Relaxed structures from a DFT study of interstitial Co at the coherent twin boundary on (111) in Si (Fd-3m)

They can include metastable forms and reference structures, such as a clean host or a free molecule. Learned potentials proposed many of the starting structures, and made any amorphous part.

A guest at one site (CoSi288, charge +1, net moment 2 μB), relaxed in r2SCAN:
289
Lattice="11.5496 -6.6682 0 0 13.3363 0 0 0 37.7546" pbc="T T T"
Si -0.001 -0.001 -0.004
Si 1.925 3.335 -0.004
Si 9.624 -3.334 2.349
Si 5.776 3.334 2.349
Si 1.925 10.001 2.349
Si 5.776 -3.334 2.352
Si 0 -0.001 2.352
Si 3.851 -0.001 2.352
Si 7.7 -0.001 2.352
Si 1.925 3.334 2.352
Si 9.624 3.334 2.352
Si 0.001 6.668 2.352
Si 3.85 6.668 2.352
Si 7.7 6.667 2.352
Si 7.7 -4.446 3.134
Si 1.925 -1.113 3.134
Si 5.776 -1.112 3.136
Si 9.625 -1.112 3.134
Si 0 2.223 3.134
Si 3.851 2.223 3.134
Si 7.7 2.222 3.134
Si 1.925 5.557 3.136
Si 5.775 5.556 3.134
Si 9.625 5.556 3.136
Si 0 8.891 3.134
Si 3.85 8.891 3.134
Si 7.7 -4.446 5.491
Si 1.925 -1.112 5.491
Si 5.775 -1.112 5.492
Si 9.625 -1.112 5.491
Si 0 2.223 5.491
Si 3.85 2.223 5.491
Si 7.7 2.222 5.491
Si 1.925 5.557 5.492
Si 5.775 5.556 5.491
Si 9.625 5.556 5.492
Si 0 8.891 5.491
Si 3.85 8.891 5.491
Si 9.625 -5.557 6.274
Si 3.85 -2.223 6.274
Si 7.7 -2.223 6.274
Si 1.925 1.111 6.273
Si 5.775 1.111 6.274
Si 9.625 1.111 6.274
Si 0 4.445 6.274
Si 3.85 4.445 6.274
Si 7.7 4.445 6.274
Si 1.925 7.78 6.274
Si 5.775 7.779 6.274
Si 0 11.113 6.274
Si 9.625 -5.557 8.629
Si 3.85 -2.223 8.629
Si 7.7 -2.223 8.629
Si 1.925 1.111 8.628
Si 5.775 1.111 8.629
Si 9.625 1.111 8.629
Si 0 4.445 8.629
Si 3.85 4.445 8.629
Si 7.699 4.445 8.629
Si 1.925 7.779 8.629
Si 5.775 7.779 8.629
Si 0 11.113 8.629
Si 5.775 -3.335 9.416
Si 9.625 -3.335 9.416
Si 0 0 9.416
Si 3.85 0 9.416
Si 7.7 0 9.416
Si 1.925 3.334 9.416
Si 5.775 3.334 9.416
Si 9.625 3.334 9.416
Si 0 6.668 9.416
Si 3.85 6.668 9.416
Si 7.7 6.668 9.416
Si 1.925 10.002 9.416
Si 5.775 -3.334 11.791
Si 9.625 -3.334 11.791
Si 0 0 11.791
Si 3.85 0 11.791
Si 7.7 0 11.791
Si 1.925 3.334 11.791
Si 5.775 3.334 11.791
Si 9.625 3.334 11.791
Si 0 6.668 11.791
Si 3.85 6.668 11.791
Si 7.7 6.668 11.791
Si 1.925 10.002 11.791
Si 9.625 -5.557 12.578
Si 3.85 -2.223 12.578
Si 7.7 -2.223 12.578
Si 1.925 1.111 12.578
Si 5.775 1.111 12.578
Si 9.625 1.111 12.578
Si 0 4.445 12.578
Si 3.85 4.445 12.578
Si 7.7 4.445 12.578
Si 1.925 7.779 12.578
Si 5.775 7.779 12.578
Si 0 11.113 12.578
Si 9.625 -5.557 14.933
Si 3.85 -2.223 14.933
Si 7.7 -2.223 14.933
Si 1.925 1.111 14.933
Si 5.775 1.111 14.933
Si 9.625 1.111 14.933
Si 0 4.445 14.933
Si 3.85 4.445 14.933
Si 7.7 4.445 14.933
Si 1.925 7.779 14.933
Si 5.775 7.779 14.933
Si 0 11.113 14.933
Si 7.7 -4.446 15.716
Si 1.925 -1.112 15.715
Si 5.775 -1.112 15.716
Si 9.625 -1.112 15.716
Si 0 2.222 15.715
Si 3.85 2.222 15.715
Si 7.7 2.222 15.716
Si 1.925 5.557 15.716
Si 5.775 5.557 15.716
Si 9.625 5.556 15.716
Si 0 8.891 15.716
Si 3.85 8.891 15.716
Si 7.7 -4.446 18.072
Si 1.925 -1.112 18.072
Si 5.776 -1.112 18.072
Si 9.625 -1.111 18.072
Si 0 2.223 18.072
Si 3.851 2.223 18.072
Si 7.7 2.222 18.072
Si 1.925 5.558 18.072
Si 5.775 5.557 18.072
Si 9.624 5.556 18.072
Si 0 8.891 18.072
Si 3.851 8.891 18.072
Si 5.775 -3.335 18.857
Si 9.625 -3.334 18.856
Si 0 0 18.854
Si 3.851 0 18.854
Si 7.7 0 18.857
Si 1.925 3.334 18.854
Si 5.775 3.334 18.856
Si 9.625 3.334 18.857
Si 0 6.668 18.857
Si 3.85 6.668 18.857
Si 7.7 6.668 18.857
Si 1.925 10.002 18.856
Si 5.776 -3.335 21.214
Si 9.625 -3.334 21.213
Si 3.852 -0.001 21.211
Si 7.701 0 21.214
Si 1.925 3.336 21.211
Si 5.776 3.334 21.213
Si 9.625 3.333 21.214
Si 0 6.669 21.214
Si 3.851 6.669 21.214
Si 7.699 6.668 21.214
Si 1.925 10.002 21.213
Si -0.001 13.335 21.211
Si 9.625 -5.557 21.996
Si 3.85 -2.223 21.996
Si 7.7 -2.223 21.997
Si 1.925 1.111 21.988
Si 5.775 1.111 21.996
Si 9.625 1.111 22.001
Si 0 4.445 21.996
Si 3.85 4.445 21.996
Si 7.7 4.445 21.997
Si 1.925 7.779 21.997
Si 5.775 7.779 22.001
Si 0 11.113 21.996
Si 1.926 1.111 24.343
Si 9.623 -5.555 24.353
Si 7.703 -2.225 24.354
Si 11.548 -2.222 24.353
Si 5.778 1.113 24.353
Si 9.625 1.111 24.359
Si 3.853 4.446 24.353
Si 7.697 4.444 24.354
Si 1.926 7.783 24.354
Si 5.775 7.78 24.359
Si 0.001 11.111 24.353
Si 3.85 11.111 24.353
Si 7.701 -4.445 25.143
Si 1.925 -1.106 25.126
Si 5.775 -1.111 25.13
Si 9.625 -1.112 25.143
Si 0.005 2.22 25.126
Si 3.846 2.22 25.126
Si 7.7 2.223 25.143
Si 1.925 5.556 25.13
Si 5.775 5.556 25.143
Si 9.625 5.557 25.13
Si 0.001 8.891 25.143
Si 3.85 8.891 25.143
Si 7.708 -4.448 27.497
Si 11.538 -4.438 27.479
Si 5.821 -1.137 27.484
Si 9.632 -1.117 27.497
Si 3.863 2.23 27.479
Si 7.693 2.22 27.497
Si 9.58 5.531 27.485
Si 1.926 5.61 27.484
Si 5.769 5.552 27.497
Si 0.002 8.899 27.497
Si 3.849 8.9 27.497
Si 1.926 12.211 27.479
Si 9.626 -3.334 28.312
Si 3.9 -0.029 28.266
Si 7.715 0.003 28.298
Si 11.541 0.011 28.298
Si 5.775 3.334 28.312
Si 9.62 3.321 28.298
Si 1.926 3.392 28.266
Si 11.501 6.64 28.266
Si 3.86 6.68 28.298
Si 7.686 6.671 28.298
Si 1.926 10.003 28.312
Si 5.78 9.989 28.298
Co 1.927 1.113 28.87
Si 9.624 -3.334 30.683
Si 0.015 0.008 30.686
Si 3.836 0.008 30.686
Si 7.703 0.001 30.671
Si 11.547 0.001 30.671
Si 1.925 3.317 30.686
Si 5.776 3.334 30.683
Si 9.625 3.33 30.671
Si 3.853 6.67 30.671
Si 7.697 6.67 30.671
Si 1.925 10.001 30.683
Si 5.775 9.998 30.671
Si 7.7 -4.447 31.469
Si 11.543 -4.442 31.488
Si 5.781 -1.115 31.455
Si 9.626 -1.111 31.469
Si 3.858 2.227 31.488
Si 7.701 2.221 31.469
Si 1.926 5.563 31.455
Si 5.775 5.558 31.469
Si 9.62 5.553 31.455
Si 0 8.891 31.469
Si 3.852 8.891 31.469
Si 1.926 12.216 31.488
Si 7.699 -4.446 33.823
Si 5.77 -1.108 33.815
Si 9.624 -1.11 33.823
Si -0.001 2.223 33.841
Si 3.851 2.223 33.841
Si 7.702 2.223 33.823
Si 1.925 5.55 33.815
Si 5.776 5.558 33.823
Si 9.631 5.56 33.815
Si 0 8.889 33.823
Si 3.851 8.889 33.823
Si 1.925 12.223 33.841
Si 3.853 -2.226 34.61
Si 7.697 -2.221 34.601
Si 1.925 1.111 34.618
Si 5.779 1.11 34.61
Si 9.625 1.111 34.609
Si -0.001 4.449 34.61
Si 3.852 4.449 34.61
Si 7.703 4.447 34.601
Si 11.548 4.443 34.61
Si 1.926 7.776 34.601
Si 5.775 7.779 34.609
Si 9.622 7.779 34.61
Si 3.852 -2.224 36.966
Si 7.698 -2.222 36.96
Si 1.925 1.111 36.972
Si 5.776 1.11 36.966
Si 9.625 1.111 36.965
Si 0.001 4.447 36.966
Si 3.85 4.447 36.966
Si 7.703 4.447 36.96
Si 11.548 4.445 36.966
Si 1.925 7.776 36.96
Si 5.775 7.779 36.965
Si 9.624 7.778 36.966
Si 5.776 -3.335 37.75
Si 9.624 -3.333 37.745
Si 7.701 -0.001 37.75
Si 5.777 3.335 37.745
Si 9.624 3.333 37.75
Si 0.001 6.669 37.75
Si 3.85 6.669 37.75
Si 7.699 6.667 37.75
Si 1.925 10 37.745
Si 3.851 -0.001 37.751

A guest at one site (CoSi288, charge +1, net moment 2 μB), relaxed in r2SCAN:
289
Lattice="11.5496 -6.6682 0 0 13.3363 0 0 0 37.7546" pbc="T T T"
Si 3.853 -0.004 -0.003
Si 7.71 -0.005 0.002
Si 1.925 3.334 -0.002
Si 5.78 3.334 -0.003
Si 3.853 6.672 -0.001
Si 11.548 6.664 -0.001
Si 5.778 -3.336 2.351
Si 9.628 -3.336 2.352
Si 3.853 -0.002 2.353
Si 7.706 -0.003 2.356
Si 1.927 3.333 2.354
Si 5.779 3.333 2.353
Si 9.628 3.332 2.351
Si 0.004 6.666 2.352
Si 3.853 6.668 2.355
Si 7.703 6.667 2.35
Si 1.928 10 2.35
Si 0.002 13.334 2.355
Si 7.703 -4.447 3.134
Si 1.928 -1.114 3.135
Si 5.779 -1.114 3.136
Si 9.631 -1.114 3.137
Si 0.003 2.221 3.136
Si 3.853 2.221 3.135
Si 7.704 2.221 3.136
Si 1.929 5.556 3.136
Si 5.779 5.556 3.135
Si 9.627 5.555 3.136
Si 0.003 8.889 3.134
Si 3.853 8.891 3.136
Si 7.703 -4.447 5.491
Si 1.928 -1.114 5.491
Si 5.778 -1.113 5.492
Si 9.629 -1.114 5.493
Si 0.003 2.221 5.492
Si 3.853 2.221 5.491
Si 7.703 2.221 5.492
Si 1.928 5.555 5.492
Si 5.778 5.555 5.491
Si 9.627 5.555 5.492
Si 0.003 8.889 5.491
Si 3.853 8.89 5.492
Si 9.628 -5.559 6.274
Si 3.853 -2.224 6.274
Si 7.703 -2.225 6.274
Si 1.928 1.109 6.273
Si 5.778 1.11 6.273
Si 9.628 1.109 6.274
Si 0.004 4.443 6.275
Si 3.854 4.444 6.273
Si 7.703 4.444 6.274
Si 1.928 7.778 6.274
Si 5.778 7.778 6.274
Si 0.003 11.112 6.274
Si 9.628 -5.559 8.628
Si 3.853 -2.225 8.628
Si 7.703 -2.225 8.628
Si 1.928 1.109 8.628
Si 5.778 1.109 8.628
Si 9.628 1.109 8.628
Si 0.003 4.443 8.629
Si 3.853 4.443 8.628
Si 7.703 4.443 8.628
Si 1.928 7.778 8.628
Si 5.778 7.778 8.628
Si 0.003 11.112 8.628
Si 5.778 -3.336 9.414
Si 9.628 -3.336 9.414
Si 0.003 -0.002 9.414
Si 3.853 -0.002 9.414
Si 7.703 -0.002 9.414
Si 1.929 3.332 9.414
Si 5.778 3.332 9.414
Si 9.628 3.332 9.414
Si 0.003 6.666 9.414
Si 3.853 6.666 9.414
Si 7.703 6.666 9.414
Si 1.928 10 9.414
Si 5.778 -3.336 11.789
Si 9.628 -3.336 11.789
Si 0.003 -0.002 11.789
Si 3.853 -0.002 11.789
Si 7.703 -0.002 11.789
Si 1.929 3.332 11.789
Si 5.778 3.332 11.789
Si 9.628 3.332 11.789
Si 0.003 6.666 11.789
Si 3.853 6.666 11.789
Si 7.703 6.666 11.789
Si 1.928 10 11.789
Si 9.628 -5.559 12.575
Si 3.853 -2.225 12.574
Si 7.703 -2.225 12.575
Si 1.928 1.109 12.575
Si 5.778 1.109 12.575
Si 9.628 1.109 12.575
Si 0.003 4.443 12.574
Si 3.853 4.443 12.575
Si 7.703 4.443 12.574
Si 1.928 7.778 12.575
Si 5.778 7.778 12.575
Si 0.003 11.112 12.575
Si 9.628 -5.559 14.929
Si 3.853 -2.224 14.928
Si 7.703 -2.225 14.929
Si 1.928 1.109 14.929
Si 5.778 1.11 14.929
Si 9.628 1.109 14.929
Si 0.004 4.443 14.928
Si 3.854 4.444 14.929
Si 7.703 4.444 14.928
Si 1.928 7.778 14.929
Si 5.778 7.778 14.929
Si 0.003 11.112 14.929
Si 7.703 -4.447 15.712
Si 1.928 -1.114 15.711
Si 5.778 -1.113 15.711
Si 9.629 -1.114 15.71
Si 0.003 2.221 15.711
Si 3.853 2.221 15.712
Si 7.703 2.221 15.711
Si 1.928 5.555 15.711
Si 5.778 5.555 15.711
Si 9.627 5.555 15.711
Si 0.003 8.889 15.712
Si 3.853 8.89 15.711
Si 7.703 -4.447 18.068
Si 1.928 -1.114 18.068
Si 5.779 -1.114 18.067
Si 9.631 -1.114 18.066
Si 0.003 2.221 18.067
Si 3.853 2.221 18.068
Si 7.704 2.221 18.067
Si 1.929 5.556 18.067
Si 5.779 5.556 18.068
Si 9.627 5.555 18.067
Si 0.003 8.889 18.068
Si 3.853 8.891 18.067
Si 3.853 -0.002 18.849
Si 7.706 -0.003 18.846
Si 1.927 3.333 18.849
Si 5.779 3.333 18.849
Si 3.853 6.668 18.848
Si 0.002 13.334 18.848
Si 5.778 -3.336 18.852
Si 9.628 -3.336 18.851
Si 9.628 3.333 18.852
Si 0.004 6.666 18.851
Si 7.703 6.667 18.852
Si 1.928 10 18.852
Si 5.778 -3.335 21.209
Si 9.629 -3.337 21.208
Si 3.853 -0.004 21.206
Si 7.71 -0.005 21.201
Si 1.925 3.334 21.205
Si 5.78 3.334 21.206
Si 9.628 3.333 21.209
Si 0.005 6.667 21.208
Si 3.853 6.673 21.204
Si 7.703 6.668 21.209
Si 11.548 6.664 21.204
Si 1.927 10 21.209
Si 9.628 -5.558 21.995
Si 3.852 -2.225 21.993
Si 7.704 -2.226 21.991
Si 1.924 1.108 21.979
Si 5.784 1.106 21.976
Si 9.63 1.109 21.991
Si 0.002 4.445 21.993
Si 3.852 4.449 21.979
Si 7.703 4.445 21.993
Si 1.928 7.777 21.995
Si 5.778 7.779 21.993
Si 0.002 11.112 21.993
Si 7.708 -2.229 24.347
Si 1.91 1.101 24.334
Si 5.809 1.092 24.328
Si 9.635 1.108 24.347
Si 7.704 4.447 24.35
Si 3.852 4.464 24.334
Si 3.852 11.11 24.35
Si 9.629 -5.559 24.353
Si -0.001 4.446 24.351
Si 1.929 7.778 24.353
Si 5.779 7.782 24.35
Si 0.001 11.11 24.35
Si 3.868 2.213 25.033
Si 7.704 -4.448 25.139
Si 5.782 -1.122 25.129
Si 9.625 -1.111 25.139
Si 0.001 2.227 25.14
Si 7.713 2.223 25.129
Si 1.923 5.554 25.14
Si 5.779 5.558 25.134
Si 9.628 5.556 25.139
Si 0.005 8.889 25.139
Si 3.853 8.889 25.139
Si 1.926 12.222 25.134
Si 3.784 2.262 27.347
Si 11.533 -4.447 27.497
Si 5.792 -1.118 27.482
Si 9.624 -1.11 27.494
Si 7.714 2.212 27.482
Si 1.918 5.573 27.497
Si 5.757 5.58 27.49
Si 9.615 5.554 27.494
Si 0 8.895 27.494
Si 3.848 8.901 27.494
Si 7.697 8.89 27.494
Si 1.896 12.23 27.49
Si 5.776 -3.335 28.291
Si 9.616 -3.33 28.291
Si 3.849 -0.055 28.273
Si 7.702 -0.001 28.291
Si 11.542 0.007 28.291
Si 1.91 3.343 28.276
Si 9.626 3.335 28.291
Si 5.822 3.363 28.273
Si 3.838 6.681 28.293
Si 7.696 6.669 28.292
Si 11.533 6.673 28.293
Si 1.923 10.006 28.292
Co 4.317 1.954 29.479
Si 5.775 -3.335 30.667
Si 9.616 -3.33 30.666
Si 3.849 -0.055 30.685
Si 7.702 -0.001 30.666
Si 11.542 0.007 30.666
Si 1.909 3.343 30.681
Si 9.626 3.335 30.667
Si 5.822 3.363 30.685
Si 3.838 6.681 30.665
Si 7.696 6.669 30.666
Si 11.533 6.673 30.665
Si 1.923 10.006 30.666
Si 11.533 -4.447 31.46
Si 5.792 -1.118 31.475
Si 9.624 -1.11 31.463
Si 7.714 2.212 31.475
Si 1.918 5.573 31.461
Si 5.757 5.58 31.468
Si 9.615 5.554 31.464
Si -0.001 8.895 31.463
Si 3.848 8.901 31.464
Si 7.696 8.89 31.463
Si 1.896 12.229 31.468
Si 3.784 2.261 31.61
Si 7.704 -4.448 33.818
Si 5.781 -1.122 33.829
Si 9.625 -1.111 33.818
Si 0.001 2.227 33.817
Si 7.713 2.223 33.829
Si 1.922 5.554 33.817
Si 5.779 5.558 33.823
Si 9.628 5.556 33.818
Si 0.005 8.889 33.818
Si 3.853 8.889 33.818
Si 1.926 12.222 33.823
Si 3.868 2.213 33.925
Si 9.629 -5.559 34.605
Si 7.708 -2.229 34.61
Si 1.91 1.101 34.623
Si 5.809 1.092 34.629
Si 9.635 1.108 34.61
Si -0.001 4.446 34.607
Si 7.704 4.447 34.607
Si 3.852 4.464 34.623
Si 1.929 7.778 34.605
Si 5.779 7.782 34.607
Si 0 11.11 34.607
Si 3.852 11.11 34.607
Si 9.628 -5.558 36.962
Si 7.704 -2.226 36.967
Si 1.924 1.108 36.978
Si 5.784 1.106 36.982
Si 9.63 1.109 36.967
Si 0.002 4.445 36.964
Si 3.852 4.449 36.978
Si 7.703 4.445 36.964
Si 1.928 7.777 36.962
Si 5.778 7.779 36.964
Si 0.002 11.111 36.964
Si 3.852 11.111 36.964
Si 5.778 -3.335 37.749
Si 9.629 -3.337 37.75
Si 9.628 3.332 37.749
Si 0.005 6.667 37.75
Si 7.703 6.668 37.748
Si 1.927 10 37.748

A guest at one site (CoSi288, charge +1, net moment 2 μB), relaxed in r2SCAN:
289
Lattice="11.5496 -6.6682 0 0 13.3363 0 0 0 37.7546" pbc="T T T"
Si 5.77 -3.331 2.334
Si 9.585 -3.311 2.32
Si 3.856 -0.004 2.333
Si 7.695 0.003 2.334
Si 1.925 3.342 2.332
Si 9.63 3.337 2.334
Si 5.814 3.357 2.321
Si 0 6.663 2.334
Si 3.85 6.663 2.334
Si 7.705 6.671 2.334
Si 11.543 6.665 2.333
Si 1.925 9.957 2.32
Si 11.504 -4.419 3.11
Si 5.778 -1.113 3.139
Si 9.622 -1.101 3.132
Si 3.895 2.249 3.11
Si 7.711 2.221 3.132
Si 11.542 2.215 3.132
Si 1.925 5.56 3.139
Si 5.779 5.567 3.132
Si 9.622 5.556 3.139
Si 3.857 8.883 3.132
Si 7.689 8.889 3.132
Si 1.925 12.172 3.11
Co 1.925 1.111 3.916
Si 7.701 -4.446 5.487
Si 11.542 -4.441 5.491
Si 5.785 -1.117 5.49
Si 9.627 -1.112 5.487
Si 3.857 2.227 5.492
Si 7.698 2.222 5.487
Si 1.925 5.569 5.49
Si 5.773 5.556 5.487
Si 9.614 5.551 5.49
Si 0 8.893 5.487
Si 3.85 8.893 5.487
Si 1.925 12.216 5.491
Si 3.862 -2.219 6.273
Si 7.708 -2.227 6.279
Si 1.925 1.112 6.33
Si 5.778 1.099 6.273
Si 9.625 1.112 6.277
Si 7.692 4.441 6.279
Si 11.537 4.449 6.273
Si 0.009 4.455 6.273
Si 3.841 4.455 6.273
Si 1.925 7.789 6.279
Si 5.775 7.78 6.277
Si 9.621 7.767 6.273
Si 9.624 -5.555 8.629
Si 7.699 -2.223 8.632
Si 11.547 -2.224 8.629
Si 5.775 1.113 8.629
Si 9.624 1.111 8.63
Si 3.852 4.445 8.629
Si 7.7 4.445 8.632
Si 1.925 7.779 8.632
Si 5.774 7.779 8.63
Si 0.001 11.112 8.629
Si 3.848 11.112 8.629
Si 1.924 1.111 8.679
Si 5.775 -3.335 9.418
Si 9.624 -3.334 9.42
Si 3.86 -0.006 9.426
Si 7.7 0 9.418
Si 1.925 3.346 9.426
Si 5.775 3.334 9.42
Si 9.625 3.333 9.418
Si -0.001 6.668 9.418
Si 3.85 6.668 9.418
Si 7.699 6.668 9.418
Si 11.539 6.662 9.426
Si 1.925 10.001 9.42
Si 5.774 -3.334 11.794
Si 9.625 -3.334 11.796
Si 3.851 -0.001 11.802
Si 7.699 0 11.795
Si 1.925 3.335 11.802
Si 5.774 3.334 11.796
Si 9.625 3.334 11.794
Si 0 6.668 11.795
Si 3.85 6.668 11.795
Si 7.7 6.669 11.795
Si 11.548 6.667 11.802
Si 1.925 10.002 11.796
Si 9.623 -5.556 12.585
Si 7.699 -2.223 12.582
Si 11.548 -2.222 12.585
Si 1.924 1.111 12.585
Si 5.776 1.112 12.585
Si 9.624 1.111 12.582
Si 3.851 4.446 12.585
Si 7.7 4.446 12.582
Si 1.924 7.779 12.582
Si 5.774 7.779 12.582
Si 0 11.112 12.585
Si 3.849 11.112 12.585
Si 9.624 -5.557 14.94
Si 3.85 -2.223 14.94
Si 7.7 -2.223 14.938
Si 1.925 1.111 14.941
Si 5.775 1.112 14.94
Si 9.625 1.111 14.938
Si 0 4.446 14.94
Si 3.85 4.446 14.94
Si 7.7 4.446 14.938
Si 1.925 7.779 14.938
Si 5.775 7.78 14.938
Si 0 11.113 14.94
Si 7.699 -4.445 15.722
Si 1.925 -1.112 15.723
Si 5.775 -1.112 15.722
Si 9.624 -1.111 15.722
Si 0 2.223 15.723
Si 3.85 2.223 15.723
Si 7.7 2.223 15.722
Si 1.925 5.557 15.722
Si 5.775 5.557 15.722
Si 9.624 5.557 15.722
Si 0 8.89 15.722
Si 3.85 8.89 15.722
Si 7.7 -4.445 18.079
Si 1.925 -1.111 18.08
Si 5.775 -1.111 18.08
Si 9.625 -1.111 18.079
Si 0 2.223 18.08
Si 3.85 2.223 18.08
Si 7.7 2.223 18.079
Si 1.925 5.557 18.08
Si 5.775 5.557 18.079
Si 9.625 5.557 18.08
Si 0 8.891 18.079
Si 3.85 8.891 18.079
Si 5.775 -3.334 18.863
Si 9.624 -3.334 18.863
Si 0 0 18.863
Si 3.85 0 18.863
Si 7.7 0 18.863
Si 1.925 3.334 18.863
Si 5.775 3.334 18.863
Si 9.625 3.334 18.863
Si 0 6.668 18.863
Si 3.85 6.668 18.863
Si 7.7 6.668 18.863
Si 1.925 10.002 18.863
Si 5.775 -3.334 21.221
Si 9.625 -3.334 21.221
Si 0 0 21.221
Si 3.85 0 21.221
Si 7.7 0 21.221
Si 1.925 3.334 21.221
Si 5.775 3.334 21.221
Si 9.625 3.334 21.221
Si 0 6.668 21.221
Si 3.85 6.668 21.221
Si 7.7 6.668 21.221
Si 1.925 10.002 21.22
Si 9.625 -5.557 22.004
Si 3.85 -2.223 22.004
Si 7.7 -2.222 22.004
Si 1.925 1.112 22.004
Si 5.775 1.112 22.004
Si 9.625 1.112 22.004
Si 0 4.446 22.004
Si 3.85 4.446 22.004
Si 7.7 4.446 22.004
Si 1.925 7.78 22.004
Si 5.775 7.78 22.004
Si 0 11.114 22.004
Si 9.625 -5.556 24.362
Si 3.85 -2.222 24.362
Si 7.7 -2.222 24.362
Si 1.925 1.112 24.361
Si 5.775 1.112 24.362
Si 9.625 1.112 24.361
Si 0 4.446 24.362
Si 3.85 4.446 24.362
Si 7.7 4.446 24.362
Si 1.925 7.78 24.362
Si 5.775 7.78 24.361
Si 0 11.114 24.362
Si 7.7 -4.445 25.145
Si 1.925 -1.111 25.145
Si 5.775 -1.111 25.145
Si 9.625 -1.111 25.145
Si 0 2.223 25.145
Si 3.85 2.223 25.145
Si 7.7 2.223 25.145
Si 1.925 5.557 25.145
Si 5.775 5.557 25.145
Si 9.625 5.557 25.145
Si 0 8.891 25.145
Si 3.85 8.891 25.145
Si 7.7 -4.445 27.5
Si 1.926 -1.111 27.5
Si 5.776 -1.111 27.5
Si 9.625 -1.111 27.5
Si 0.001 2.223 27.5
Si 3.851 2.223 27.5
Si 7.701 2.223 27.5
Si 1.926 5.558 27.5
Si 5.775 5.558 27.5
Si 9.625 5.557 27.5
Si 0.001 8.892 27.5
Si 3.851 8.892 27.5
Si 5.775 -3.334 28.287
Si 9.625 -3.333 28.287
Si 0 0.001 28.286
Si 3.85 0.001 28.286
Si 7.7 0.001 28.287
Si 1.925 3.335 28.286
Si 5.775 3.335 28.287
Si 9.625 3.334 28.287
Si 0 6.669 28.287
Si 3.85 6.669 28.287
Si 7.7 6.669 28.287
Si 1.925 10.003 28.287
Si 5.776 -3.334 30.663
Si 9.625 -3.333 30.663
Si 0 0 30.662
Si 3.85 0.001 30.662
Si 7.701 0 30.663
Si 1.925 3.335 30.662
Si 5.776 3.335 30.663
Si 9.625 3.334 30.663
Si 0 6.669 30.663
Si 3.85 6.669 30.663
Si 7.7 6.669 30.663
Si 1.925 10.002 30.663
Si 1.926 -1.111 31.448
Si 5.775 -1.111 31.449
Si 0 2.224 31.448
Si 3.851 2.224 31.448
Si 1.926 5.557 31.449
Si 9.625 5.557 31.449
Si 7.701 -4.445 31.451
Si 9.626 -1.111 31.451
Si 7.7 2.223 31.451
Si 5.775 5.557 31.451
Si 0.001 8.892 31.451
Si 3.851 8.892 31.451
Si 7.7 -4.446 33.806
Si 1.925 -1.112 33.803
Si 5.775 -1.111 33.804
Si 9.626 -1.111 33.806
Si -0.001 2.224 33.803
Si 3.851 2.224 33.803
Si 7.7 2.222 33.806
Si 1.925 5.557 33.804
Si 5.774 5.557 33.806
Si 9.625 5.557 33.804
Si 0 8.892 33.806
Si 3.851 8.892 33.806
Si 9.626 -5.557 34.589
Si 3.851 -2.221 34.589
Si 7.7 -2.222 34.587
Si 1.925 1.112 34.579
Si 5.774 1.111 34.589
Si 9.625 1.112 34.59
Si 0.002 4.445 34.589
Si 3.849 4.445 34.589
Si 7.7 4.446 34.587
Si 1.925 7.78 34.587
Si 5.775 7.78 34.59
Si 0 11.116 34.589
Si 3.852 -2.221 36.947
Si 7.696 -2.22 36.943
Si 1.925 1.112 36.934
Si 5.775 1.11 36.947
Si 9.625 1.112 36.947
Si 0.002 4.447 36.947
Si 3.849 4.447 36.947
Si 7.704 4.448 36.944
Si 11.548 4.447 36.947
Si 1.925 7.776 36.943
Si 5.775 7.78 36.947
Si 9.625 7.778 36.947
Si 5.775 -3.334 37.733
Si 9.624 -3.333 37.721
Si 0.008 0.005 37.727
Si 3.842 0.005 37.727
Si 7.7 0 37.733
Si 1.925 3.325 37.727
Si 5.777 3.335 37.721
Si 9.625 3.334 37.733
Si 0 6.669 37.733
Si 3.85 6.669 37.733
Si 7.7 6.669 37.733
Si 1.925 10.001 37.721
